Relaxed structures: Pnma SrNbO3(010) on Fdd2 Y3Ge5(011)

2 cells of SrNbO3(010) on 1 of Y3Ge5(011), with [001] along [100]; the film is strained by +1.1% and −2.8% in the plane and +0.5% along its normal. The learned potential PET-MAD placed the film on the substrate, for up to three pairs of terminations. DFT then relaxed up to 6 Å on each side of the interface, with the rest of the substrate held and the rest of the film rigid, and the same atoms of each slab alone.

The interface (30 Ge, 12 Nb, 36 O, 12 Sr and 18 Y atoms), relaxed in r2SCAN+rVV10:
108
Lattice="5.7444 0 0 0 11.0352 0 0 0 40.32" pbc="T T F"
Ge 5.626 5.717 6.548
Ge 4.415 0.199 6.555
Y 4.489 3.05 7.676
Y 5.559 8.567 7.678
Ge 1.609 2.432 8.193
Ge 2.696 7.954 8.2
Ge 0.122 0.423 8.425
Ge 4.18 5.94 8.422
Y 1.422 5.293 9.269
Y 2.883 10.812 9.27
Ge 2.902 2.794 10.314
Ge 1.398 8.312 10.316
Ge 4.626 4.711 10.633
Ge 5.42 10.233 10.64
Y 0.109 2.056 11.121
Y 4.196 7.572 11.115
Ge 3.219 0.924 11.992
Ge 1.09 6.442 11.992
Y 2.872 4.246 12.967
Y 1.436 9.763 12.967
Ge 0 3.758 13.584
Ge 4.308 9.275 13.584
Ge 1.441 1.669 13.785
Ge 2.867 7.186 13.785
Y 4.387 1.061 14.681
Y 5.665 6.579 14.681
Ge 4.303 4.043 15.663
Ge 0.005 9.56 15.663
Ge 1.782 0.442 15.974
Ge 2.526 5.96 15.974
Y 1.357 3.311 16.46
Y 2.951 8.829 16.46
Ge 3.972 2.2 17.363
Ge 0.339 7.716 17.363
Y 0.019 0.012 18.331
Y 4.282 5.53 18.339
Ge 1.438 5.121 18.864
Ge 2.857 10.64 18.884
Ge 5.74 3.01 19.113
Ge 4.305 8.515 19.098
Y 2.822 2.317 20.053
Y 1.476 7.838 20.078
Ge 5.671 1.588 21.098
Ge 2.639 5.148 21.067
Ge 4.44 7.094 21.099
Ge 1.639 10.636 21.086
Y 4.464 10.049 21.788
Y 5.51 4.463 21.956
O 3.879 3.505 23.644
Nb 5.043 7.4 23.648
O 3.571 0.59 23.684
Nb 5.083 1.864 23.688
Nb 2.293 4.687 23.682
O 3.817 9.008 23.73
Nb 2.115 10.169 23.729
O 0.858 3.225 23.809
O 0.57 5.843 23.798
O 0.88 8.668 23.846
O 3.474 6.231 23.906
O 0.658 0.43 24.003
Sr 2.21 1.92 25.613
Sr 5.058 4.675 25.69
Sr 2.187 7.441 25.678
Sr 5.007 10.165 25.7
O 4.862 1.966 25.769
O 2.313 4.599 25.771
O 4.985 7.461 25.772
O 2.377 10.151 25.78
O 0.931 0.719 27.644
O 0.57 3.475 27.69
O 0.933 6.226 27.673
O 0.581 8.993 27.692
Nb 5.064 1.913 27.768
Nb 2.179 4.659 27.772
Nb 5.075 7.429 27.766
Nb 2.183 10.191 27.777
O 3.798 0.36 27.909
O 3.459 3.118 27.935
O 3.793 5.878 27.89
O 3.465 8.638 27.917
Sr 2.179 1.85 29.755
O 5.275 1.932 29.808
Sr 5.074 4.607 29.753
O 1.976 4.683 29.809
Sr 2.179 7.368 29.755
O 5.275 7.45 29.808
Sr 5.074 10.125 29.753
O 1.976 10.2 29.809
O 3.8 0.352 31.655
O 3.451 3.112 31.663
O 3.8 5.869 31.655
O 3.451 8.63 31.663
Nb 5.071 1.914 31.839
Nb 2.181 4.672 31.84
Nb 5.071 7.431 31.839
Nb 2.181 10.19 31.84
O 0.921 0.707 31.973
O 0.584 3.466 31.981
O 0.921 6.224 31.973
O 0.584 8.983 31.981
Sr 2.301 1.977 33.708
Sr 4.954 4.742 33.708
Sr 2.301 7.495 33.708
Sr 4.954 10.26 33.708
O 4.782 1.877 33.841
O 2.462 4.651 33.843
O 4.782 7.394 33.841
O 2.462 10.169 33.843

The strained slab of Pnma SrNbO3(010) alone (12 Nb, 36 O and 12 Sr atoms), relaxed in r2SCAN+rVV10:
60
Lattice="5.7444 0 0 0 11.0352 0 0 0 24" pbc="T T F"
O 3.609 0.581 6.918
O 3.612 3.339 6.922
O 3.609 6.099 6.918
O 3.612 8.857 6.922
Nb 5.032 1.961 7.03
Nb 2.19 4.721 7.03
Nb 5.032 7.479 7.03
Nb 2.19 10.238 7.03
O 0.74 0.58 7.062
O 0.737 3.339 7.064
O 0.74 6.098 7.063
O 0.737 8.857 7.063
Sr 2.18 1.968 8.828
Sr 5.041 4.726 8.827
Sr 2.18 7.485 8.828
Sr 5.042 10.244 8.826
O 4.904 1.94 8.971
O 2.318 4.703 8.972
O 4.904 7.457 8.971
O 2.318 10.221 8.972
O 0.921 0.755 10.871
O 0.555 3.514 10.866
O 0.921 6.273 10.871
O 0.555 9.032 10.866
Nb 5.053 1.945 10.99
Nb 2.168 4.703 10.991
Nb 5.053 7.462 10.99
Nb 2.168 10.221 10.991
O 3.782 0.39 11.109
O 3.438 3.148 11.105
O 3.782 5.907 11.109
O 3.438 8.666 11.105
Sr 2.163 1.886 12.968
O 5.259 1.967 13.022
Sr 5.058 4.643 12.967
O 1.96 4.718 13.023
Sr 2.163 7.403 12.968
O 5.259 7.485 13.022
O 1.96 10.236 13.023
Sr 5.058 10.16 12.967
O 3.784 0.387 14.869
O 3.435 3.148 14.877
O 3.784 5.904 14.869
O 3.435 8.665 14.877
Nb 5.055 1.949 15.053
Nb 2.166 4.707 15.054
Nb 5.055 7.466 15.053
Nb 2.166 10.225 15.054
O 0.905 0.742 15.187
O 0.568 3.501 15.194
O 0.905 6.259 15.187
O 0.568 9.018 15.194
Sr 2.285 2.013 16.921
Sr 4.938 4.777 16.922
Sr 2.285 7.53 16.921
Sr 4.938 10.295 16.922
O 4.766 1.912 17.055
O 2.447 4.686 17.056
O 4.766 7.43 17.055
O 2.447 10.204 17.056

The interface (30 Ge, 12 Nb, 36 O, 12 Sr and 18 Y atoms), relaxed in r2SCAN+rVV10:
108
Lattice="5.7444 0 0 0 11.0352 0 0 0 40.32" pbc="T T F"
Y 4.387 3.045 6.939
Y 5.662 8.565 6.946
Ge 1.548 2.397 7.144
Ge 2.759 7.914 7.156
Ge 5.679 0.406 7.268
Ge 4.374 5.92 7.252
Y 1.504 5.318 8.289
Y 2.801 10.834 8.289
Ge 2.805 2.783 9.372
Ge 1.498 8.301 9.376
Ge 4.571 4.728 9.535
Ge 5.473 10.251 9.547
Y 4.238 7.568 10.148
Y 0.069 2.055 10.152
Ge 3.263 0.849 10.995
Ge 1.051 6.369 10.998
Y 2.872 4.246 11.993
Y 1.436 9.763 11.993
Ge 0 3.758 12.61
Ge 4.308 9.275 12.61
Ge 1.441 1.669 12.812
Ge 2.867 7.186 12.812
Y 4.387 1.061 13.708
Y 5.665 6.579 13.708
Ge 4.303 4.043 14.69
Ge 0.005 9.56 14.69
Ge 1.782 0.442 15.001
Ge 2.526 5.96 15.001
Y 1.357 3.311 15.487
Y 2.951 8.829 15.487
Ge 3.962 2.195 16.388
Ge 0.346 7.713 16.388
Y 5.693 0.037 17.394
Y 4.358 5.555 17.394
Ge 1.515 4.982 18.055
Ge 2.792 10.499 18.052
Ge 5.659 3.017 18.296
Ge 4.392 8.533 18.294
Y 2.706 2.276 18.912
Y 1.599 7.795 18.914
Ge 2.833 5.452 20.281
Ge 1.467 10.97 20.277
Ge 5.34 1.738 20.421
Ge 4.706 7.251 20.417
Y 4.187 10.17 21.15
Y 0.115 4.651 21.17
Ge 3.081 3.302 21.398
Ge 1.223 8.823 21.402
O 3.531 0.711 23.152
Nb 4.884 2.214 23.211
O 0.753 6.219 23.189
Nb 5.154 7.749 23.205
O 0.581 3.614 23.313
Nb 2.336 4.923 23.301
O 3.739 9.153 23.275
Nb 1.981 10.427 23.309
O 3.689 6.294 23.4
O 0.611 0.756 23.456
O 3.579 3.486 24.087
O 0.749 8.986 24.11
Sr 1.98 2.114 25.23
Sr 5.15 4.976 25.223
Sr 4.914 10.459 25.246
Sr 2.297 7.611 25.277
O 5.051 1.969 25.372
O 2.043 5.021 25.361
O 4.858 7.536 25.366
O 2.377 10.533 25.374
O 0.547 9.214 27.246
O 0.888 0.929 27.339
Nb 5.023 2.129 27.333
O 0.537 3.682 27.278
O 0.878 6.459 27.333
Nb 5.042 7.656 27.336
O 3.419 3.353 27.425
Nb 2.136 4.896 27.353
Nb 2.134 10.419 27.355
O 3.735 6.113 27.504
O 3.429 8.873 27.471
O 3.744 0.6 27.552
Sr 2.142 2.083 29.334
Sr 5.037 4.84 29.332
Sr 2.142 7.601 29.334
Sr 5.037 10.358 29.332
O 5.238 2.165 29.388
O 1.938 4.916 29.389
O 5.238 7.683 29.388
O 1.938 10.434 29.389
O 3.763 0.585 31.234
O 3.413 3.345 31.242
O 3.763 6.102 31.234
O 3.413 8.863 31.242
Nb 5.034 2.147 31.418
Nb 2.144 4.905 31.419
Nb 5.034 7.664 31.418
Nb 2.144 10.423 31.419
O 0.883 0.94 31.553
O 0.546 3.699 31.56
O 0.883 6.457 31.553
O 0.546 9.216 31.56
Sr 2.264 2.21 33.287
Sr 4.917 4.975 33.288
Sr 2.264 7.728 33.287
Sr 4.917 10.493 33.288
O 4.745 2.11 33.42
O 2.425 4.884 33.422
O 4.745 7.627 33.42
O 2.425 10.402 33.422

The interface (30 Ge, 12 Nb, 36 O, 12 Sr and 18 Y atoms), relaxed in r2SCAN+rVV10:
108
Lattice="5.7444 0 0 0 11.0352 0 0 0 40.96" pbc="T T F"
Ge 4.415 0.199 6.699
Ge 5.626 5.717 6.692
Y 4.489 3.05 7.82
Y 5.559 8.567 7.822
Ge 1.609 2.432 8.336
Ge 2.696 7.954 8.343
Ge 0.122 0.423 8.569
Ge 4.18 5.94 8.565
Y 1.422 5.293 9.412
Y 2.883 10.812 9.413
Ge 2.902 2.794 10.458
Ge 1.398 8.312 10.46
Ge 4.626 4.711 10.777
Ge 5.42 10.233 10.784
Y 0.109 2.056 11.265
Y 4.196 7.572 11.259
Ge 3.219 0.924 12.136
Ge 1.09 6.442 12.136
Y 2.872 4.246 13.11
Y 1.436 9.763 13.11
Ge 0 3.758 13.727
Ge 4.308 9.275 13.727
Ge 1.441 1.669 13.929
Ge 2.867 7.186 13.929
Y 4.387 1.061 14.825
Y 5.665 6.579 14.825
Ge 4.303 4.043 15.807
Ge 0.005 9.56 15.807
Ge 1.782 0.442 16.118
Ge 2.526 5.96 16.118
Y 1.357 3.311 16.604
Y 2.951 8.829 16.604
Ge 3.948 2.165 17.491
Ge 0.35 7.688 17.501
Y 0.044 0.022 18.474
Y 4.251 5.542 18.481
Ge 1.42 5.088 19.061
Ge 2.879 10.595 19.055
Ge 5.734 2.97 19.216
Ge 4.306 8.484 19.238
Y 2.857 2.322 20.216
Y 1.44 7.84 20.236
Ge 5.729 1.665 21.304
Ge 2.621 5.153 21.297
Ge 1.694 10.683 21.283
Ge 4.292 7.182 21.35
Y 5.486 4.563 21.795
Y 4.568 10.081 21.815
O 5.286 4.558 24.119
O 4.947 10.086 24.102
Sr 5.053 1.823 24.309
O 1.909 1.957 24.321
Sr 2.16 4.516 24.316
Sr 5.048 7.329 24.337
O 1.792 7.493 24.325
Sr 1.946 10.082 24.317
O 3.359 0.304 26.14
O 3.704 3.077 26.141
O 3.418 5.847 26.066
Nb 2.103 1.848 26.216
Nb 5 4.601 26.23
Nb 2.103 7.368 26.205
O 3.671 8.585 26.182
Nb 4.937 10.12 26.228
O 0.504 0.615 26.308
O 0.538 6.122 26.397
O 0.788 8.906 26.411
O 0.83 3.382 26.45
O 2.276 1.813 28.284
Sr 4.97 1.896 28.281
O 4.789 4.616 28.255
Sr 2.126 4.663 28.295
O 2.28 7.337 28.281
Sr 4.97 7.419 28.288
O 4.803 10.143 28.259
Sr 2.112 10.167 28.29
O 0.478 0.663 30.186
O 0.851 3.423 30.179
O 0.478 6.181 30.186
O 0.851 8.941 30.179
Nb 2.107 1.85 30.296
Nb 4.966 4.61 30.297
Nb 2.107 7.368 30.296
Nb 4.966 10.128 30.297
O 3.338 0.267 30.408
O 3.734 3.025 30.4
O 3.338 5.784 30.408
O 3.734 8.543 30.4
O 1.976 1.852 32.315
O 5.092 4.604 32.316
O 1.976 7.37 32.315
O 5.092 10.121 32.316
Sr 4.966 1.83 32.426
Sr 2.092 4.591 32.428
Sr 4.966 7.347 32.426
Sr 2.092 10.108 32.428
O 3.536 0.469 34.229
O 3.525 3.225 34.236
O 3.536 5.987 34.229
O 3.525 8.743 34.236
O 0.664 0.455 34.344
Nb 2.079 1.843 34.264
O 0.652 3.216 34.345
Nb 4.979 4.6 34.265
O 0.664 5.973 34.344
Nb 2.079 7.36 34.264
O 0.652 8.734 34.345
Nb 4.979 10.118 34.265

The strained slab of Pnma SrNbO3(010) alone (12 Nb, 36 O and 12 Sr atoms), relaxed in r2SCAN+rVV10:
60
Lattice="5.7444 0 0 0 11.0352 0 0 0 24" pbc="T T F"
Sr 5.066 1.795 7.004
O 1.834 1.904 6.955
Sr 1.979 4.548 7.003
O 5.214 4.65 6.955
Sr 5.066 7.312 7.004
O 1.834 7.423 6.955
Sr 1.979 10.067 7.003
O 5.213 10.169 6.955
O 3.306 0.256 8.81
O 3.741 3.014 8.817
O 3.306 5.773 8.809
O 3.742 8.532 8.817
Nb 2.092 1.856 8.926
Nb 4.956 4.615 8.926
Nb 2.092 7.374 8.926
Nb 4.956 10.133 8.926
O 0.437 0.699 9.092
O 0.865 3.457 9.1
O 0.437 6.217 9.091
O 0.865 8.975 9.1
O 2.27 1.845 10.973
Sr 4.951 1.924 11.013
O 4.776 4.614 10.974
Sr 2.102 4.681 11.014
O 2.27 7.362 10.973
Sr 4.951 7.441 11.013
O 4.776 10.131 10.974
Sr 2.102 10.198 11.014
O 0.465 0.679 12.899
O 0.838 3.438 12.891
O 0.465 6.196 12.899
O 0.838 8.956 12.891
Nb 2.094 1.866 13.008
Nb 4.953 4.626 13.009
Nb 2.094 7.383 13.008
Nb 4.953 10.143 13.009
O 3.325 0.282 13.12
O 3.721 3.04 13.113
O 3.325 5.8 13.12
O 3.721 8.558 13.113
O 1.963 1.868 15.027
O 5.078 4.619 15.028
O 1.963 7.385 15.027
O 5.078 10.137 15.028
Sr 4.952 1.845 15.139
Sr 2.078 4.606 15.14
Sr 4.952 7.363 15.139
Sr 2.078 10.123 15.14
O 3.523 0.485 16.942
O 3.511 3.241 16.948
O 3.523 6.002 16.942
O 3.511 8.758 16.948
Nb 2.066 1.858 16.976
Nb 4.966 4.616 16.977
Nb 2.066 7.376 16.976
Nb 4.966 10.133 16.977
O 0.651 0.47 17.056
O 0.639 3.231 17.057
O 0.651 5.988 17.056
O 0.639 8.749 17.057
